Relaxed point defects in Zn2P2O7 (C2/c)

Each is one defect in a periodic cell, named by the atoms that it adds and removes. Nearby atoms may have rearranged, and its site needn't be the most stable one. Unless it was free, the lattice is the bulk crystal's, which may come from another functional.

P in place of one Zn atom (O84P25Zn23, charge +2, atomic moments summing to 0.7 μB), loosely relaxed in r2SCAN:
132
Lattice="9.8245 4.1315 0.0301 -1.5796 8.2629 8.9935 -1.5796 -8.2629 8.9935" pbc="T T T"
O 8.853 4.077 0.906
O 4.378 1.159 1.06
P 7.504 4.203 1.612
O 1.48 1.276 1.906
O 7.023 2.948 2.254
Zn 5.711 1.579 2.588
O 7.486 5.377 2.592
P 1.461 0.09 2.859
O 4.209 2.78 3.278
O 0.117 -0.042 3.574
O 4.543 5.278 3.567
O 4.943 0.188 3.928
O 0.303 2.974 3.887
O 2.443 0.539 4.061
Zn 8.78 5.68 4.12
P 4.417 3.922 4.234
O 0.856 -2.834 4.309
O 7.342 6.95 4.74
P 3.748 0.213 4.85
Zn -0.58 -1.525 4.853
O 5.746 3.583 4.997
O 7.928 1.159 5.151
O 3.291 3.984 5.336
O 8.084 4.182 5.477
O 3.598 -1.089 5.608
P 7.513 -0.168 5.706
P 7.542 8.075 5.75
O 3.815 1.428 5.878
Zn 2.177 5.717 5.901
Zn 2.158 -2.622 5.955
P 6.73 4.054 6.171
O 0.868 -1.018 6.345
P 2.493 2.552 6.41
O 6.215 -0.073 6.527
O 6.309 8.205 6.641
O 8.611 -0.723 6.73
O -1.111 3.332 6.672
O 6.321 -2.929 6.795
O 6.242 5.304 6.814
O 1.192 -4.178 6.869
O 1.33 3.885 6.878
Zn 4.967 -1.595 7.114
O 1.518 1.342 7.072
O 6.708 2.871 7.146
Zn 4.989 6.743 7.137
P 0.86 -0.019 7.474
Zn 5.47 1.376 7.64
P -0.091 -4.274 7.692
O 3.454 -2.8 7.691
O 3.481 2.908 7.704
P -0.049 3.876 7.711
O 3.471 5.447 7.705
O -0.511 0.16 8.087
O -0.486 -2.922 8.218
O -0.383 5.253 8.166
O 4.244 -0.088 8.371
O 4.214 8.18 8.371
O 1.742 7.724 8.519
O 1.785 -0.58 8.614
P 3.504 4.264 8.623
Zn 8.054 10.822 8.625
P 3.613 -3.96 8.665
Zn 8.079 2.618 8.672
O 0.034 -5.363 8.753
O 0.08 2.833 8.793
O 6.61 9.565 9.222
Zn -1.387 -6.724 9.308
O 6.634 1.292 9.281
O 4.884 4.177 9.332
P 3.037 8.093 9.337
O 4.932 -3.594 9.444
P 3.117 -0.172 9.4
Zn -1.382 1.576 9.424
O 2.387 4.191 9.623
O 2.464 -4.039 9.668
O 7.153 -1.147 9.686
O 7.159 7.147 9.702
O 7.275 4.077 9.859
O 2.9 1.177 10.075
P 6.761 0.156 10.305
O 3.182 6.925 10.309
P 6.728 8.464 10.275
Zn 1.331 -5.622 10.392
O 3.254 -1.332 10.367
Zn 1.368 2.619 10.559
P 5.929 4.103 10.594
Zn 1.718 -2.591 10.908
O -0.038 1.24 10.921
Zn 1.674 5.707 10.929
O 5.481 0.06 11.13
O 5.436 8.355 11.09
O 0.397 -1.209 11.222
O 0.361 7.096 11.219
O -1.94 -3.422 11.27
O 7.834 9.038 11.284
O 5.609 2.878 11.378
O 0.398 4.21 11.423
O 5.822 5.368 11.431
O 0.443 -4.102 11.45
Zn 4.219 1.56 11.702
P -0.058 0.049 11.88
Zn 4.466 6.792 12.024
Zn 4.498 -1.51 12.072
O 2.707 2.841 12.187
P -0.837 -3.99 12.278
P -0.885 4.321 12.256
O 3.008 5.342 12.469
O -1.428 -0.062 12.553
O -1.321 2.998 12.806
O 3.415 0.086 12.867
O 0.928 0.478 13.06
Zn 7.201 5.664 13.078
P 2.827 3.997 13.174
O -0.672 -2.866 13.308
O 5.772 6.984 13.66
Zn -2.162 -1.544 13.824
P 2.26 0.168 13.854
O 4.143 3.659 13.964
O 6.399 1.111 14.15
O 1.664 4.055 14.152
O 6.503 4.196 14.376
O 2.075 -1.166 14.581
O 2.407 1.33 14.815
P 5.168 4.073 15.117
O -0.835 -1.237 15.378
Zn 0.914 2.583 15.393
O -0.401 1.206 15.742
O 5.169 2.876 16.062
P -0.846 -0.069 16.365
Zn 3.722 1.519 16.552
O 2.239 2.966 16.953
O -2.195 0.026 17.083
